Relaxed surfaces of Cu7Ag (Pmmm)

Miller indices refer to the conventional cell with roughly a = 2.7 Å, b = 3.5 Å, c = 10.7 Å. A slab's termination, or an adsorbate's site, needn't be the most stable one. Unless it was free, the lattice is the bulk crystal's, which may come from another functional.

A (001) slab with H2O added as an adsorbate (Ag4Cu28H2O), relaxed in r2SCAN with the first 16 atoms held:
35
Lattice="5.2672 3.4791 0 -5.2672 3.4791 0 0 0 23.5096" pbc="T T F"
Ag 0 0 5.974
Ag -2.634 3.479 5.974
Ag 0 3.479 5.974
Ag 2.634 3.479 5.974
Cu -1.317 1.74 7.496
Cu 1.317 1.74 7.496
Cu -1.317 5.219 7.496
Cu 1.317 5.219 7.496
Cu 0 0 8.744
Cu -2.634 3.479 8.744
Cu 0 3.479 8.744
Cu 2.634 3.479 8.744
Cu -1.317 1.74 10.019
Cu 1.317 1.74 10.019
Cu -1.317 5.219 10.019
Cu 1.317 5.219 10.019
Cu 0.004 0.007 11.291
Cu -2.637 3.486 11.291
Cu 0.002 3.473 11.287
Cu 2.632 3.473 11.287
Cu -1.325 1.736 12.529
Cu -1.309 5.215 12.529
Cu 1.317 5.218 12.529
Cu 1.317 1.741 12.577
Cu 0.007 0.018 13.859
Cu -2.641 3.498 13.859
Cu -0.003 3.453 13.853
Cu 2.637 3.453 13.853
Cu -1.373 1.741 14.981
Cu -1.261 5.22 14.981
Cu 1.317 5.188 14.978
Cu 1.317 1.775 15.09
H -4.712 3.844 17.013
H -3.188 3.844 17.013
O 1.317 0.962 17.076

A (001) slab with H2O added as an adsorbate (Ag4Cu28H2O), relaxed in r2SCAN with the first 16 atoms held:
35
Lattice="5.2672 3.4791 0 -5.2672 3.4791 0 0 0 23.5096" pbc="T T F"
Cu -1.317 1.74 6.016
Cu 1.317 1.74 6.016
Cu -1.317 5.219 6.016
Cu 1.317 5.219 6.016
Cu 0 0 7.155
Cu -2.634 3.479 7.155
Cu 0 3.479 7.155
Cu 2.634 3.479 7.155
Cu -1.317 1.74 8.462
Cu 1.317 1.74 8.462
Cu -1.317 5.219 8.462
Cu 1.317 5.219 8.462
Cu 0 0 9.727
Cu -2.634 3.479 9.727
Cu 0 3.479 9.727
Cu 2.634 3.479 9.727
Cu -1.315 1.736 10.987
Cu 1.315 1.736 10.987
Cu -1.314 5.222 10.998
Cu 1.314 5.222 10.998
Cu 0 0.001 12.282
Cu -2.627 3.476 12.252
Cu 0 3.478 12.253
Cu 2.627 3.476 12.252
Cu -1.34 1.727 13.491
Cu 1.34 1.727 13.491
Cu -1.289 5.226 13.535
Cu 1.289 5.226 13.535
Ag 0 3.378 15.032
Ag -2.624 3.481 15.024
Ag 2.624 3.481 15.024
Ag 0 0.13 15.106
H -0.761 5.38 17.217
H 0.761 5.38 17.217
O 0 5.963 17.349

A (001) slab with NH3 added as an adsorbate (Ag4Cu28H3N), relaxed in r2SCAN with the first 16 atoms held:
36
Lattice="5.2672 3.4791 0 -5.2672 3.4791 0 0 0 23.5096" pbc="T T F"
Ag 0 0 5.974
Ag -2.634 3.479 5.974
Ag 0 3.479 5.974
Ag 2.634 3.479 5.974
Cu -1.317 1.74 7.496
Cu 1.317 1.74 7.496
Cu -1.317 5.219 7.496
Cu 1.317 5.219 7.496
Cu 0 0 8.744
Cu -2.634 3.479 8.744
Cu 0 3.479 8.744
Cu 2.634 3.479 8.744
Cu -1.317 1.74 10.019
Cu 1.317 1.74 10.019
Cu -1.317 5.219 10.019
Cu 1.317 5.219 10.019
Cu -2.638 3.473 11.289
Cu 0.004 3.485 11.29
Cu 2.629 3.485 11.29
Cu 0.004 6.952 11.289
Cu -1.312 1.74 12.528
Cu 1.317 1.74 12.532
Cu -1.321 5.219 12.528
Cu 1.317 5.219 12.589
Cu -2.634 3.459 13.854
Cu 0.002 3.501 13.858
Cu 2.631 3.501 13.858
Cu 0 6.939 13.854
Cu -1.254 1.739 14.979
Cu 1.317 1.739 14.989
Cu -1.38 5.219 14.979
Cu 1.317 5.224 15.096
N 1.317 5.254 17.15
H -3.128 2.254 17.501
H 1.317 4.304 17.506
H 0.494 5.733 17.501

A (001) slab with NH3 added as an adsorbate (Ag4Cu28H3N), relaxed in r2SCAN with the first 16 atoms held:
36
Lattice="5.2672 3.4791 0 -5.2672 3.4791 0 0 0 23.5096" pbc="T T F"
Cu -1.317 1.74 6.016
Cu 1.317 1.74 6.016
Cu -1.317 5.219 6.016
Cu 1.317 5.219 6.016
Cu 0 0 7.155
Cu -2.634 3.479 7.155
Cu 0 3.479 7.155
Cu 2.634 3.479 7.155
Cu -1.317 1.74 8.462
Cu 1.317 1.74 8.462
Cu -1.317 5.219 8.462
Cu 1.317 5.219 8.462
Cu 0 0 9.727
Cu -2.634 3.479 9.727
Cu 0 3.479 9.727
Cu 2.634 3.479 9.727
Cu -1.315 1.744 10.989
Cu 1.315 1.744 10.989
Cu -1.315 5.214 11
Cu 1.315 5.214 11
Cu 0 0 12.254
Cu -2.641 3.483 12.254
Cu 0 3.48 12.29
Cu 2.641 3.483 12.254
Cu -1.331 1.756 13.499
Cu 1.331 1.756 13.499
Cu -1.285 5.209 13.539
Cu 1.285 5.209 13.539
Ag 0 0.101 15.049
Ag -2.647 3.478 15.016
Ag 2.647 3.478 15.016
Ag 0 3.336 15.157
N 0 4.28 17.368
H -0.818 4.879 17.408
H 0.818 4.879 17.408
H 0 3.67 18.177

A (110) slab with H2O added as an adsorbate (Ag10Cu70H2O), relaxed in r2SCAN with the first 48 atoms held:
83
Lattice="8.727 0 0 0 10.6662 0 0 0 22.7993" pbc="T T F"
Ag 2.74 5.333 5.729
Ag 7.104 5.333 5.729
Cu 2.642 2.534 6.028
Cu 7.006 2.534 6.028
Cu 0.482 3.766 5.976
Cu 4.845 3.766 5.976
Cu 0.482 6.9 5.976
Cu 4.845 6.9 5.976
Cu 2.642 8.133 6.028
Cu 7.006 8.133 6.028
Cu 2.625 0 6.062
Cu 6.989 0 6.062
Cu 0.449 1.262 6.055
Cu 4.812 1.262 6.055
Cu 0.449 9.405 6.055
Cu 4.812 9.405 6.055
Cu 3.33 3.825 8.021
Cu 7.694 3.825 8.021
Ag 1.182 5.333 7.976
Ag 5.546 5.333 7.976
Cu 3.33 6.841 8.021
Cu 7.694 6.841 8.021
Cu 1.124 0 8.102
Cu 5.488 0 8.102
Cu 3.309 1.281 8.099
Cu 7.672 1.281 8.099
Cu 1.136 2.562 8.08
Cu 5.5 2.562 8.08
Cu 1.136 8.105 8.08
Cu 5.5 8.105 8.08
Cu 3.309 9.385 8.099
Cu 7.672 9.385 8.099
Cu 3.958 0 10.15
Cu 8.322 0 10.15
Cu 1.777 1.282 10.15
Cu 6.14 1.282 10.15
Cu 3.958 2.574 10.15
Cu 8.322 2.574 10.15
Cu 1.777 3.821 10.15
Cu 6.14 3.821 10.15
Ag 3.958 5.333 10.15
Ag 8.322 5.333 10.15
Cu 1.777 6.845 10.15
Cu 6.14 6.845 10.15
Cu 3.958 8.092 10.15
Cu 8.322 8.092 10.15
Cu 1.777 9.384 10.15
Cu 6.14 9.384 10.15
Cu 0.251 1.277 12.189
Cu 4.611 1.278 12.192
Cu 2.428 2.578 12.239
Cu 6.785 2.561 12.209
Cu 2.418 8.102 12.211
Cu 6.782 8.106 12.214
Cu 0.247 9.384 12.199
Cu 4.61 9.385 12.196
Cu 2.43 10.663 12.186
Cu 6.797 10.665 12.193
Cu 0.226 3.827 12.263
Cu 4.581 3.826 12.302
Ag 2.387 5.316 12.342
Ag 6.736 5.332 12.313
Cu 0.228 6.84 12.263
Cu 4.586 6.841 12.272
Cu 3.102 1.24 14.22
Cu 7.467 1.253 14.239
Cu 0.892 2.524 14.245
Cu 3.096 9.403 14.239
Cu 7.463 9.407 14.243
Cu 0.924 10.664 14.232
Cu 5.287 10.659 14.233
Cu 5.285 2.509 14.252
Cu 7.426 3.757 14.311
Cu 3.062 6.911 14.315
Cu 7.422 6.917 14.315
Cu 0.904 8.13 14.267
Cu 5.265 8.135 14.268
Cu 3.071 3.758 14.418
Ag 0.768 5.352 14.53
Ag 5.188 5.36 14.548
O 3.028 3.806 16.644
H 2.594 2.98 16.896
H 2.418 4.507 16.908

A (110) slab with NH3 added as an adsorbate (Ag10Cu70H3N), relaxed in r2SCAN with the first 48 atoms held:
84
Lattice="8.727 0 0 0 10.6662 0 0 0 22.7993" pbc="T T F"
Ag 2.74 5.333 5.729
Ag 7.104 5.333 5.729
Cu 2.642 2.534 6.028
Cu 7.006 2.534 6.028
Cu 0.482 3.766 5.976
Cu 4.845 3.766 5.976
Cu 0.482 6.9 5.976
Cu 4.845 6.9 5.976
Cu 2.642 8.133 6.028
Cu 7.006 8.133 6.028
Cu 2.625 0 6.062
Cu 6.989 0 6.062
Cu 0.449 1.262 6.055
Cu 4.812 1.262 6.055
Cu 0.449 9.405 6.055
Cu 4.812 9.405 6.055
Cu 3.33 3.825 8.021
Cu 7.694 3.825 8.021
Ag 1.182 5.333 7.976
Ag 5.546 5.333 7.976
Cu 3.33 6.841 8.021
Cu 7.694 6.841 8.021
Cu 1.124 0 8.102
Cu 5.488 0 8.102
Cu 3.309 1.281 8.099
Cu 7.672 1.281 8.099
Cu 1.136 2.562 8.08
Cu 5.5 2.562 8.08
Cu 1.136 8.105 8.08
Cu 5.5 8.105 8.08
Cu 3.309 9.385 8.099
Cu 7.672 9.385 8.099
Cu 3.958 0 10.15
Cu 8.322 0 10.15
Cu 1.777 1.282 10.15
Cu 6.14 1.282 10.15
Cu 3.958 2.574 10.15
Cu 8.322 2.574 10.15
Cu 1.777 3.821 10.15
Cu 6.14 3.821 10.15
Ag 3.958 5.333 10.15
Ag 8.322 5.333 10.15
Cu 1.777 6.845 10.15
Cu 6.14 6.845 10.15
Cu 3.958 8.092 10.15
Cu 8.322 8.092 10.15
Cu 1.777 9.384 10.15
Cu 6.14 9.384 10.15
Cu 0.251 1.277 12.187
Cu 4.61 1.278 12.19
Cu 6.786 2.562 12.205
Cu 2.416 8.102 12.21
Cu 6.782 8.107 12.213
Cu 0.245 9.383 12.197
Cu 4.609 9.386 12.196
Cu 2.429 10.664 12.185
Cu 6.797 10.665 12.193
Cu 2.431 2.586 12.252
Cu 0.227 3.831 12.263
Cu 4.576 3.824 12.309
Ag 6.735 5.332 12.305
Cu 0.232 6.836 12.262
Cu 4.585 6.844 12.268
Ag 2.396 5.306 12.36
Cu 3.103 1.232 14.217
Cu 7.463 1.252 14.24
Cu 0.879 2.522 14.236
Cu 5.289 2.504 14.244
Cu 3.094 9.404 14.241
Cu 7.461 9.408 14.244
Cu 0.921 10.664 14.23
Cu 5.286 10.658 14.235
Cu 7.417 3.759 14.312
Cu 3.063 6.922 14.315
Cu 7.418 6.92 14.313
Cu 0.901 8.131 14.266
Cu 5.264 8.138 14.27
Cu 3.065 3.746 14.493
Ag 0.756 5.357 14.528
Ag 5.189 5.37 14.531
N 3.012 3.751 16.584
H 2.191 3.26 16.924
H 3.83 3.281 16.957
H 2.992 4.693 16.961

A (110) slab with NH3 added as an adsorbate (Ag10Cu70H3N), relaxed in r2SCAN with the first 48 atoms held:
84
Lattice="8.727 0 0 0 10.6662 0 0 0 22.7993" pbc="T T F"
Ag 2.74 5.333 5.729
Ag 7.104 5.333 5.729
Cu 2.642 2.534 6.028
Cu 7.006 2.534 6.028
Cu 0.482 3.766 5.976
Cu 4.845 3.766 5.976
Cu 0.482 6.9 5.976
Cu 4.845 6.9 5.976
Cu 2.642 8.133 6.028
Cu 7.006 8.133 6.028
Cu 2.625 0 6.062
Cu 6.989 0 6.062
Cu 0.449 1.262 6.055
Cu 4.812 1.262 6.055
Cu 0.449 9.405 6.055
Cu 4.812 9.405 6.055
Cu 3.33 3.825 8.021
Cu 7.694 3.825 8.021
Ag 1.182 5.333 7.976
Ag 5.546 5.333 7.976
Cu 3.33 6.841 8.021
Cu 7.694 6.841 8.021
Cu 1.124 0 8.102
Cu 5.488 0 8.102
Cu 3.309 1.281 8.099
Cu 7.672 1.281 8.099
Cu 1.136 2.562 8.08
Cu 5.5 2.562 8.08
Cu 1.136 8.105 8.08
Cu 5.5 8.105 8.08
Cu 3.309 9.385 8.099
Cu 7.672 9.385 8.099
Cu 3.958 0 10.15
Cu 8.322 0 10.15
Cu 1.777 1.282 10.15
Cu 6.14 1.282 10.15
Cu 3.958 2.574 10.15
Cu 8.322 2.574 10.15
Cu 1.777 3.821 10.15
Cu 6.14 3.821 10.15
Ag 3.958 5.333 10.15
Ag 8.322 5.333 10.15
Cu 1.777 6.845 10.15
Cu 6.14 6.845 10.15
Cu 3.958 8.092 10.15
Cu 8.322 8.092 10.15
Cu 1.777 9.384 10.15
Cu 6.14 9.384 10.15
Cu 2.438 0 12.192
Cu 6.801 0 12.194
Cu 0.251 1.282 12.191
Cu 4.618 1.279 12.198
Cu 2.423 2.561 12.211
Cu 6.792 2.561 12.209
Cu 2.423 8.105 12.21
Cu 6.792 8.105 12.209
Cu 0.251 9.385 12.191
Cu 4.618 9.387 12.198
Cu 0.234 3.848 12.29
Cu 4.595 3.824 12.264
Ag 2.375 5.333 12.346
Ag 6.737 5.333 12.318
Cu 0.234 6.818 12.29
Cu 4.595 6.842 12.264
Cu 0.932 0 14.23
Cu 5.3 0 14.236
Cu 3.113 1.254 14.242
Cu 7.475 1.261 14.239
Cu 3.113 9.412 14.242
Cu 7.475 9.406 14.239
Cu 0.921 2.52 14.252
Cu 5.286 2.531 14.266
Cu 3.096 3.738 14.303
Cu 7.435 3.759 14.302
Cu 3.096 6.928 14.303
Cu 7.435 6.907 14.302
Cu 0.921 8.147 14.252
Cu 5.286 8.136 14.266
Ag 0.837 5.333 14.638
Ag 5.178 5.333 14.561
N 0.896 5.34 17.012
H 1.851 5.368 17.349
H 0.456 4.506 17.381
H 0.408 6.147 17.381
